Relaxed structures: BaAl2Ti2O8

In BaAl2Ti2O8, one Al atom in 4 was replaced by Si, Zn or Ge. All runs used one cell of 26 atoms, in which the atoms and the lattice relaxed.

BaAl2Ti2O8 (P-3), relaxed in r2SCAN+rVV10:
{"group": "P-3", "cell": {"a": 5.53, "c": 7.947}, "sites": [["Al", "2d", "1/3", "2/3", 0.2779], ["Ba", "1a", 0, 0, 0], ["O", "2d", "1/3", "2/3", 0.4959], ["O", "6g", 0.0062, 0.5949, 0.1994], ["Ti", "2d", "1/3", "2/3", 0.7171]]}

Si substituting for Al in BaAl2Ti2O8 (P-3), 1 in 4, spin-polarized, relaxed in r2SCAN:
26
Lattice="5.5293 0 0 -2.7647 4.7885 0 0 0 15.9741" pbc="T T T"
Ba 0 0 0.019
O -0.988 2.02 1.624
O 1.51 2.923 1.624
O -0.522 4.634 1.624
Si 0 3.192 2.192
Ti 2.765 1.596 2.302
O 0 3.192 3.822
O 2.765 1.596 4.071
Ti 0 3.192 5.655
Al 2.765 1.596 5.781
O 3.263 0.01 6.373
O 1.142 1.958 6.373
O 3.89 2.821 6.373
Ba 0 0 7.983
O -1.101 1.966 9.596
O 1.612 2.852 9.596
O -0.511 4.759 9.596
Al 0 3.192 10.223
Ti 2.765 1.596 10.262
O 2.765 1.596 12.019
O 0 3.192 11.958
Ti 0 3.192 13.717
Al 2.765 1.596 13.752
O 3.272 0.031 14.381
O 1.156 1.939 14.381
O 3.866 2.818 14.381

Si substituting for Al in BaAl2Ti2O8 (P-3), 1 in 4, spin-polarized, relaxed in PBEsol:
26
Lattice="5.5115 0 0 -2.7558 4.7731 0 0 0 15.9106" pbc="T T T"
Ba 0 0 0.009
O -0.992 2.002 1.607
O 1.518 2.913 1.607
O -0.526 4.631 1.607
Si 0 3.182 2.184
Ti 2.756 1.591 2.283
O 0 3.182 3.813
O 2.756 1.591 4.036
Ti 0 3.182 5.646
Al 2.756 1.591 5.765
O 3.295 0.011 6.35
O 1.118 1.914 6.35
O 3.854 2.848 6.35
Ba 0 0 7.948
O -1.087 1.937 9.551
O 1.622 2.863 9.551
O -0.534 4.746 9.551
Ti 2.756 1.591 10.209
Al 0 3.182 10.18
O 0 3.182 11.923
O 2.756 1.591 11.964
Al 2.756 1.591 13.702
Ti 0 3.182 13.678
O 3.288 0.029 14.339
O 1.137 1.911 14.339
O 3.842 2.833 14.339

Si substituting for Al in BaAl2Ti2O8 (P-3), 1 in 4, spin-polarized, relaxed in r2SCAN+rVV10:
26
Lattice="5.5169 0 0 -2.7584 4.7777 0 0 0 15.8748" pbc="T T T"
Ba 0 0 0.018
O -0.983 2.009 1.601
O 1.51 2.922 1.601
O -0.527 4.624 1.601
Si 0 3.185 2.168
Ti 2.758 1.593 2.277
O 0 3.185 3.798
O 2.758 1.593 4.046
Ti 0 3.185 5.627
Al 2.758 1.593 5.755
O 3.259 0.009 6.346
O 1.137 1.951 6.346
O 3.879 2.817 6.346
Ba 0 0 7.934
O -1.097 1.959 9.522
O 1.611 2.848 9.522
O -0.514 4.748 9.522
Al 0 3.185 10.149
Ti 2.758 1.593 10.189
O 2.758 1.593 11.945
O 0 3.185 11.882
Ti 0 3.185 13.641
Al 2.758 1.593 13.677
O 3.268 0.031 14.306
O 1.152 1.932 14.306
O 3.856 2.814 14.306

Zn substituting for Al in BaAl2Ti2O8 (P-3), 1 in 4, spin-polarized, relaxed in r2SCAN:
26
Lattice="5.5806 0 0 -2.7903 4.8329 0 0 0 16" pbc="T T T"
O 2.108 0.071 1.587
O 4.465 1.79 1.587
O 1.798 2.971 1.587
Zn 0 3.222 2.193
Ti 2.79 1.611 2.275
O 0 3.222 4.047
O 2.79 1.611 4.07
Al 2.79 1.611 5.813
Ti 0 3.222 5.775
O 3.292 0.037 6.427
O 1.177 1.964 6.427
O 3.903 2.832 6.427
Ba 0 0 8.006
O -1.125 2.008 9.604
O 1.614 2.855 9.604
O -0.489 4.803 9.604
Al 0 3.222 10.218
Ti 2.79 1.611 10.257
O 2.79 1.611 12.016
O 0 3.222 11.953
Ti 0 3.222 13.711
Al 2.79 1.611 13.752
O 3.245 0.029 14.378
O 1.193 2.008 14.378
O 3.933 2.796 14.378
Ba 0 0 15.925

Zn substituting for Al in BaAl2Ti2O8 (P-3), 1 in 4, spin-polarized, relaxed in PBEsol:
26
Lattice="5.5611 0 0 -2.7805 4.8161 0 0 0 15.9352" pbc="T T T"
O 2.087 0.07 1.571
O 4.456 1.773 1.571
O 1.798 2.973 1.571
Zn 0 3.211 2.183
Ti 2.781 1.605 2.251
O 2.781 1.605 4.044
O 0 3.211 4.042
Al 2.781 1.605 5.792
Ti 0 3.211 5.765
O 3.31 0.035 6.411
O 1.156 1.932 6.411
O 3.876 2.849 6.411
Ba 0 0 7.973
O -1.109 1.975 9.553
O 1.625 2.868 9.553
O -0.516 4.789 9.553
Ti 2.781 1.605 10.202
Al 0 3.211 10.173
O 0 3.211 11.914
O 2.781 1.605 11.957
Al 2.781 1.605 13.699
Ti 0 3.211 13.668
O 3.269 0.026 14.328
O 1.169 1.971 14.328
O 3.903 2.818 14.328
Ba 0 0 15.874

Zn substituting for Al in BaAl2Ti2O8 (P-3), 1 in 4, spin-polarized, relaxed in r2SCAN+rVV10:
26
Lattice="5.5678 0 0 -2.7839 4.8219 0 0 0 15.8954" pbc="T T T"
O 2.1 0.07 1.564
O 4.457 1.783 1.564
O 1.795 2.968 1.564
Zn 0 3.215 2.166
Ti 2.784 1.607 2.252
O 2.784 1.607 4.045
O 0 3.215 4.018
Ti 0 3.215 5.745
Al 2.784 1.607 5.786
O 3.289 0.036 6.398
O 1.171 1.955 6.398
O 3.892 2.83 6.398
Ba 0 0 7.955
O -1.121 2 9.526
O 1.612 2.852 9.526
O -0.492 4.792 9.526
Al 0 3.215 10.14
Ti 2.784 1.607 10.181
O 2.784 1.607 11.939
O 0 3.215 11.874
Ti 0 3.215 13.631
Al 2.784 1.607 13.673
O 3.239 0.029 14.301
O 1.189 2.002 14.301
O 3.923 2.791 14.301
Ba 0 0 15.816

Ge substituting for Al in BaAl2Ti2O8 (P-3), 1 in 4, spin-polarized, relaxed in r2SCAN:
26
Lattice="5.5649 0 0 -2.7825 4.8194 0 0 0 16.048" pbc="T T T"
O -1.005 1.892 1.61
O 1.646 3.003 1.61
O -0.641 4.744 1.61
Ge 0 3.213 2.206
Ti 2.782 1.606 2.329
O 0 3.213 3.964
O 2.782 1.606 4.117
Al 2.782 1.606 5.826
Ti 0 3.213 5.768
O 3.26 0.018 6.449
O 1.169 1.987 6.449
O 3.919 2.814 6.449
Ba 0 0 8.036
O -1.116 1.993 9.634
O 1.615 2.856 9.634
O -0.498 4.79 9.634
Ti 2.782 1.606 10.291
Al 0 3.213 10.252
O 2.782 1.606 12.049
O 0 3.213 11.987
Ti 0 3.213 13.745
Al 2.782 1.606 13.784
O 3.256 0.03 14.411
O 1.18 1.984 14.411
O 3.911 2.805 14.411
Ba 0 0 15.98

Ge substituting for Al in BaAl2Ti2O8 (P-3), 1 in 4, spin-polarized, relaxed in PBEsol:
26
Lattice="5.5675 0 0 -2.7837 4.8216 0 0 0 15.9608" pbc="T T T"
O 2.099 0.018 1.608
O 4.503 1.809 1.608
O 1.749 2.995 1.608
Ge 0 3.214 2.199
Ti 2.784 1.607 2.289
O 0 3.214 4.008
O 2.784 1.607 4.057
Al 2.784 1.607 5.79
Ti 0 3.214 5.788
O 3.292 0.028 6.426
O 1.162 1.957 6.426
O 3.897 2.837 6.426
Ba 0 0 7.991
O -1.11 1.977 9.566
O 1.627 2.872 9.566
O -0.517 4.795 9.566
Ti 2.784 1.607 10.212
Al 0 3.214 10.183
O 0 3.214 11.925
O 2.784 1.607 11.967
Al 2.784 1.607 13.709
Ti 0 3.214 13.678
O 3.275 0.027 14.337
O 1.169 1.972 14.337
O 3.907 2.823 14.337
Ba 0 0 15.866

Ge substituting for Al in BaAl2Ti2O8 (P-3), 1 in 4, spin-polarized, relaxed in r2SCAN+rVV10:
26
Lattice="5.5507 0 0 -2.7753 4.807 0 0 0 15.9475" pbc="T T T"
O -1.003 1.885 1.587
O 1.644 2.996 1.587
O -0.642 4.733 1.587
Ge 0 3.205 2.183
Ti 2.775 1.602 2.306
O 0 3.205 3.937
O 2.775 1.602 4.091
Ti 0 3.205 5.741
Al 2.775 1.602 5.8
O 3.258 0.019 6.423
O 1.163 1.976 6.423
O 3.906 2.812 6.423
Ba 0 0 7.984
O -1.11 1.982 9.56
O 1.614 2.854 9.56
O -0.504 4.778 9.56
Ti 2.775 1.602 10.218
Al 0 3.205 10.177
O 0 3.205 11.91
O 2.775 1.602 11.975
Al 2.775 1.602 13.708
Ti 0 3.205 13.668
O 3.251 0.03 14.337
O 1.176 1.977 14.337
O 3.899 2.8 14.337
Ba 0 0 15.873
